Relaxed surfaces of PdSnSe2 (Pmn21)

Miller indices refer to the conventional cell with roughly a = 4.1 Å, b = 8.8 Å, c = 5.1 Å. A slab's termination, or an adsorbate's site, needn't be the most stable one. Unless it was free, the lattice is the bulk crystal's, which may come from another functional.

A (101) slab with H added as an adsorbate (1 H, 6 Pd, 12 Se and 6 Sn atoms), relaxed in RPBE with the first 14 atoms held:
25
Lattice="6.5931 0 0 0 8.8478 0 0 0 22.5375" pbc="T T F"
Se 1.746 0.933 5.534
Se 5.042 7.915 5.534
Pd 3.923 0.94 6.825
Pd 0.626 7.908 6.825
Sn 0.929 2.627 7.439
Sn 4.226 6.221 7.439
Se 3.543 3.308 7.605
Se 0.247 5.54 7.605
Se 4.964 0.589 9.114
Se 1.667 8.259 9.114
Pd 0.677 1.532 9.914
Pd 3.973 7.315 9.914
Sn 3.322 2.572 10.441
Sn 0.025 6.275 10.441
Se 5.989 3.469 10.933
Se 2.704 5.355 10.879
Se 0.981 0.515 12.499
Se 4.18 8.252 12.541
Pd 3.215 1.56 13.241
Pd 6.455 7.293 13.234
Sn 5.898 2.475 13.512
Sn 2.316 6.044 13.499
Se 5.145 5.373 14.149
Se 1.852 3.363 14.327
H 5.167 5.629 15.615

A (101) slab with H added as an adsorbate (1 H, 6 Pd, 12 Se and 6 Sn atoms), relaxed in RPBE with the first 14 atoms held:
25
Lattice="6.5931 0 0 0 8.8478 0 0 0 22.5375" pbc="T T F"
Se 1.857 3.355 5.726
Se 5.153 5.492 5.726
Sn 5.789 2.823 6.483
Sn 2.493 6.024 6.483
Pd 3.209 1.567 6.843
Pd 6.506 7.281 6.843
Se 0.925 0.592 7.523
Se 4.222 8.255 7.523
Se 6.021 3.479 9.114
Se 2.725 5.368 9.114
Sn 3.322 2.572 9.596
Sn 0.025 6.275 9.596
Pd 0.677 1.532 10.123
Pd 3.973 7.315 10.123
Se 4.891 0.554 11.065
Se 1.734 8.395 11.172
Se 0.334 5.502 12.383
Sn 0.986 2.706 12.528
Sn 4.274 6.029 12.509
Se 3.63 3.337 12.682
Pd 3.26 0.724 12.993
Pd 0.543 7.834 13.334
H 4.328 8.601 14.434
Se 1.287 1.02 14.574
Se 5.132 7.34 14.825

A (101) slab with H added as an adsorbate (1 H, 6 Pd, 12 Se and 6 Sn atoms), relaxed in RPBE with the first 14 atoms held:
25
Lattice="6.5931 0 0 0 8.8478 0 0 0 22.5375" pbc="T T F"
Se 1.857 3.355 5.726
Se 5.153 5.492 5.726
Sn 5.789 2.823 6.483
Sn 2.493 6.024 6.483
Pd 3.209 1.567 6.843
Pd 6.506 7.281 6.843
Se 0.925 0.592 7.523
Se 4.222 8.255 7.523
Se 6.021 3.479 9.114
Se 2.725 5.368 9.114
Sn 3.322 2.572 9.596
Sn 0.025 6.275 9.596
Pd 0.677 1.532 10.123
Pd 3.973 7.315 10.123
Se 4.971 0.573 10.914
Se 1.669 8.309 11.053
Se 3.618 3.274 12.48
Se 0.3 5.59 12.476
Sn 0.871 2.68 12.588
Sn 4.248 6.168 12.579
Pd 4.562 1.106 13.269
Pd 0.505 7.962 13.28
Se 4.972 7.844 14.593
Se 1.433 0.991 14.736
H 0.176 1.413 15.428

A (101) slab (6 Pd, 12 Se and 6 Sn atoms), relaxed in RPBE with the first 14 atoms held:
24
Lattice="6.5931 0 0 0 8.8478 0 0 0 22.5375" pbc="T T F"
Se 1.746 0.933 5.534
Se 5.042 7.915 5.534
Pd 3.923 0.94 6.825
Pd 0.626 7.908 6.825
Sn 0.929 2.627 7.439
Sn 4.226 6.221 7.439
Se 3.543 3.308 7.605
Se 0.247 5.54 7.605
Se 4.964 0.589 9.114
Se 1.667 8.259 9.114
Pd 0.677 1.532 9.914
Pd 3.973 7.315 9.914
Sn 3.322 2.572 10.441
Sn 0.025 6.275 10.441
Se 5.992 3.498 10.833
Se 2.696 5.351 10.833
Se 0.9 0.599 12.502
Se 4.197 8.254 12.503
Pd 3.191 1.576 13.164
Pd 6.487 7.278 13.162
Sn 5.766 2.839 13.478
Sn 2.469 6.014 13.476
Se 1.832 3.37 14.261
Se 5.129 5.482 14.258
